Relaxed surfaces of MoFeF6 (Imma)

Miller indices refer to the conventional cell with roughly a = 7.4 Å, b = 7.7 Å, c = 10.7 Å. A slab's termination, or an adsorbate's site, needn't be the most stable one. Unless it was free, the lattice is the bulk crystal's, which may come from another functional.

A (001) slab (24 F, 4 Fe and 4 Mo atoms, net moment 8 μB), relaxed in r2SCAN+U with the first 11 atoms held:
32
Lattice="7.4325 0 0 0 7.692 0 0 0 24.5158" pbc="T T F"
F 3.716 5.769 10.743
Fe 1.858 5.769 11.315
Fe 5.574 5.769 11.315
F 0 5.769 11.887
F 2.279 4.406 12.629
F 5.153 4.406 12.629
F 2.279 7.132 12.629
F 5.153 7.132 12.629
F 3.716 1.923 13.235
Mo 3.716 0 13.984
Mo 3.716 3.846 13.984
F 1.425 0.422 7.48
F 6.008 0.422 7.48
F 1.425 3.424 7.48
F 6.008 3.424 7.48
F 0 5.769 7.882
Mo 0 0.01 8.562
Mo 0 3.836 8.562
F 0 1.923 9.323
F 1.329 4.403 10.025
F 6.104 4.403 10.025
F 1.329 7.135 10.025
F 6.104 7.135 10.025
F 3.716 5.769 14.727
F 2.277 0.413 15.392
F 5.156 0.413 15.392
F 2.277 3.433 15.392
F 5.156 3.433 15.392
Fe 1.917 1.923 16.595
Fe 5.516 1.923 16.595
F 0 1.923 16.995
F 3.716 1.923 17.402

A (101) slab (48 F, 8 Fe and 8 Mo atoms, net moment 16 μB), relaxed in r2SCAN+U:
64
Lattice="7.5569 0 0 -0.2727 13.2426 0 0 0 26.7803" pbc="T T F"
Fe 0.282 2.126 8.022
F 7.235 0.308 8.14
F 1.536 3.46 8.206
F 6.109 2.989 8.371
F 1.991 9.504 8.538
F 3.628 7.106 8.635
F 4.975 9.427 8.739
F 1.093 11.743 9.758
F 1.2 1.391 9.946
F 3.649 2.788 9.908
F 5.127 5.295 10.007
F 5.688 11.692 10.026
F 7.321 9.318 10.141
F 2.237 5.379 10.211
Mo 7.127 13.11 10.164
Mo 5.569 3.281 10.328
Fe 1.832 3.385 10.309
Mo 1.638 9.865 10.3
Mo 3.663 6.635 10.409
Fe 5.382 9.84 10.413
F 5.975 1.268 10.629
F -0.048 3.779 10.721
F 3.452 10.385 10.821
F 2.181 7.99 10.882
F 4.997 7.964 11.024
F 5.941 10.237 12.242
F 1.112 10.253 12.2
F -0.242 12.631 12.153
F 2.342 3.533 12.319
F 5.064 3.563 12.317
F 3.669 5.976 12.333
Fe 3.66 4.29 13.405
Fe 7.279 11.113 13.375
F 7.27 9.428 14.448
F 4.999 5.166 14.539
F 5.875 11.841 14.463
F 1.04 11.871 14.461
F 3.624 2.772 14.627
F 2.271 5.151 14.58
F 5.942 7.439 15.757
F 1.201 7.414 15.898
F -0.07 5.019 15.96
F 3.43 11.625 16.06
F 5.237 0.893 16.152
Fe 5.557 5.564 16.368
Mo 7.276 8.769 16.371
Mo 1.744 5.538 16.48
Fe 1.551 12.019 16.471
Mo 5.37 12.123 16.453
Mo 3.812 2.294 16.617
F 3.618 6.085 16.639
F 1.146 10.025 16.569
F 2.455 0.77 16.834
F 5.251 3.712 16.755
F 5.812 10.108 16.773
F 7.29 12.616 16.873
F 2.289 3.661 17.022
F 5.964 5.977 18.042
F 7.311 8.298 18.146
F 1.391 5.9 18.243
F 4.831 12.415 18.409
F 3.977 1.853 18.64
F 1.846 11.944 18.574
Fe 3.373 0.035 18.758

A (013) slab (48 F, 8 Fe and 8 Mo atoms, net moment 16 μB), relaxed in r2SCAN+U with the first 28 atoms held:
64
Lattice="7.4325 0 0 3.7162 12.7134 0 0 0 28.3461" pbc="T T F"
F 7.432 11.849 11.466
F 3.716 7.792 11.858
Mo 3.716 5.732 11.986
Fe 5.574 12.089 11.986
Fe 9.291 12.089 11.986
F 3.716 3.673 12.113
F 3.716 12.329 12.505
F 2.279 1.165 12.606
F 5.153 1.165 12.606
F 2.279 5.794 13.451
F 5.153 5.794 13.451
Mo 3.716 2.242 13.601
F 5.996 11.404 13.75
F 8.869 11.404 13.75
F 2.279 3.319 14.596
F 5.153 3.319 14.596
F 7.432 4.868 14.697
F 3.716 0.811 15.088
Fe 1.858 5.108 15.216
Fe 5.574 5.108 15.216
Mo 7.432 11.465 15.216
F 7.432 9.405 15.343
F 3.716 5.348 15.735
F 5.996 6.897 15.836
F 8.869 6.897 15.836
F 5.996 11.526 16.681
F 8.869 11.526 16.681
Mo 7.432 7.975 16.831
F 5.162 12.625 7.571
F 9.703 12.625 7.571
F 3.716 6.063 8.077
F 7.432 6.286 8.454
F 7.432 1.941 8.582
Mo 7.432 0.059 8.688
Fe 1.916 6.382 8.784
Fe 5.516 6.382 8.784
F 3.716 10.722 8.906
F 5.149 8.271 9.291
F 9.716 8.271 9.291
F 1.319 0.091 10.228
F 6.113 0.091 10.228
Mo 3.716 9.249 10.36
F 2.276 5.568 10.549
F 5.156 5.568 10.549
F 5.171 10.309 11.371
F 9.694 10.309 11.371
F 1.327 4.384 16.979
F 6.105 4.384 16.979
F 5.998 8.973 17.868
F 8.867 8.973 17.868
F 7.432 6.502 18.317
Mo 7.432 4.489 18.515
Fe 5.598 10.83 18.468
Fe 9.267 10.83 18.468
F 7.432 2.383 18.672
F 3.716 10.386 18.812
F 7.432 11.012 19.161
F 5.04 12.681 19.234
F 9.825 12.681 19.234
F 1.409 4.53 19.706
F 6.024 4.53 19.706
Mo 7.432 1.099 20.195
F 1.382 1.822 21.191
F 6.051 1.822 21.191

A (011) slab (24 F, 4 Fe and 4 Mo atoms, net moment 8 μB), relaxed in r2SCAN+U with the first 13 atoms held:
32
Lattice="7.4325 0 0 3.7162 6.5799 0 0 0 25.5264" pbc="T T F"
Mo 0 0 10.749
F 3.716 4.848 11.871
F 1.437 0.773 11.995
F 5.996 0.773 11.995
F 3.716 0.578 13.535
F 2.279 2.905 13.531
F 5.153 2.905 13.531
Fe 1.858 1.042 13.869
Fe 5.574 1.042 13.869
Mo 3.716 4.332 13.869
F 7.432 1.506 14.204
F 5.153 5.759 14.207
F 9.712 5.759 14.207
F 3.716 5.062 7.014
F 1.448 0.825 7.111
F 5.985 0.825 7.111
F 7.432 5.719 7.09
Mo 7.432 2.144 7.632
Fe 5.547 5.481 7.591
Fe 9.318 5.481 7.591
F 5.968 3.535 7.793
F 8.897 3.535 7.793
F 5.145 5.838 9.499
F 9.72 5.838 9.499
F 7.432 1.751 9.603
F 2.407 1.32 15.74
F 5.026 1.32 15.74
F 3.716 3.797 15.86
Mo 3.716 2.116 17.069
F 2.257 2.794 17.923
F 5.176 2.794 17.923
F 3.716 0.549 18.073

A (121) slab (96 F, 16 Fe and 16 Mo atoms, net moment 32 μB), relaxed in r2SCAN+U:
128
Lattice="12.9456 0 0 4.2824 14.4943 0 0 0 27.5935" pbc="T T F"
F 8.22 4.197 7.496
F 8.929 6.717 7.618
F 10.477 11.271 7.647
F 11.257 14.001 7.773
F 15.769 12.942 7.92
F 14.313 9.48 7.96
F 0.694 0.743 8.056
F 2.762 3.369 8.078
F 2.349 6.589 8.208
Fe 14.689 11.409 8.347
Mo 2.977 8.489 8.748
F 12.911 12.009 8.729
F 3.492 10.46 8.84
Fe 4.491 13.462 8.782
Mo 8.766 5.333 8.869
Mo 10.933 12.564 8.882
F 13.512 4.005 8.968
F 10.522 4.829 9.131
F 8.983 13.108 9.14
Fe 2.298 4.907 9.235
Mo 1.544 2.184 9.281
F 6.842 5.875 9.278
F 6.247 12.778 9.311
F 4.765 7.777 9.411
F 4.159 5.226 9.542
F 2.932 0.725 9.642
F 8.35 3.845 10.305
F 9.111 6.663 10.446
F 10.689 11.188 10.378
Fe 7.608 13.521 10.471
F 11.4 13.724 10.491
F 2.414 3.482 10.597
F 14.502 6.031 10.621
Fe 5.454 6.281 10.553
F 15.233 8.697 10.616
F 16.715 13.198 10.621
F 13.2 1.372 10.68
F 8.062 11.879 11.386
F 8.967 14.443 11.533
F 6.719 1.803 11.62
F 5.902 4.683 11.563
F 6.708 7.354 11.567
F 8.842 9.119 11.594
F 4.037 6.745 11.826
F 6.266 13.889 11.826
Mo 7.543 3.619 12.162
Fe 8.564 7.276 12.171
Mo 15.036 7.265 12.159
Mo 9.685 10.888 12.176
Mo 4.307 14.439 12.157
Fe 10.781 14.47 12.203
F 11.011 0.51 12.411
F 13.08 7.811 12.43
F 8.332 5.428 12.737
F 9.185 2.569 12.838
F 10.405 7.253 12.836
F 10.53 12.647 12.816
F 12.617 14.464 12.82
F 11.299 9.849 12.891
F 1.864 5.798 13.558
F 2.629 8.567 13.646
F 4.072 12.974 13.594
F 0.546 1.238 13.677
Fe 9.716 0.964 13.776
Fe 11.771 8.203 13.818
F 5.913 0.601 13.947
F 7.996 7.929 13.917
F 6.678 3.369 14.036
F 8.753 10.688 13.999
F 14.471 13.812 14.702
F 11.082 1.914 14.757
F 12.303 6.599 14.756
F 13.153 9.198 14.774
F 15.24 11.015 14.777
F 13.155 3.739 14.857
F 8.407 1.356 15.163
F 10.476 8.657 15.182
Mo 6.452 1.903 15.434
Fe 12.924 1.891 15.422
Mo 13.945 5.548 15.432
Mo 8.517 9.222 15.436
Fe 14.99 9.192 15.39
Mo 16.085 12.774 15.417
F 4.505 2.422 15.767
F 6.558 9.773 15.767
F 12.646 0.048 15.999
F 1.834 1.813 16.026
F 2.64 4.485 16.031
F 14.768 7.364 15.973
F 3.858 9.219 16.06
F 4.763 11.782 16.208
F 8.288 7.795 16.914
F 6.254 0.47 16.978
Fe 3.088 2.886 17.041
F 6.985 3.136 16.972
F 6.128 5.685 16.997
F 9.055 10.464 16.973
F 12.377 2.505 17.148
F 14.37 9.938 17.103
Fe 5.216 10.141 17.123
F 15.081 12.473 17.216
F 13.138 5.323 17.288
F 5.61 8.442 17.952
F 4.383 3.941 18.051
F 3.777 1.39 18.183
F 1.7 3.293 18.316
Mo 6.998 6.984 18.312
F 6.577 10.883 18.283
Fe 6.244 4.261 18.358
F 10.966 4.338 18.462
F 3.841 10.553 18.453
F 7.975 5.163 18.626
Mo 12.722 3.834 18.725
Mo 14.837 11.097 18.712
Mo 5.565 0.678 18.845
Fe 8.333 10.2 18.812
F 9.332 13.201 18.754
F 12.859 11.653 18.865
Fe 11.081 12.253 19.247
F 6.193 2.578 19.386
F 5.78 5.798 19.515
F 7.848 8.424 19.537
F 11.457 14.182 19.633
F 10.001 10.72 19.673
F 14.513 9.66 19.821
F 15.293 12.391 19.946
F 12.558 2.451 19.976
F 13.267 4.97 20.097
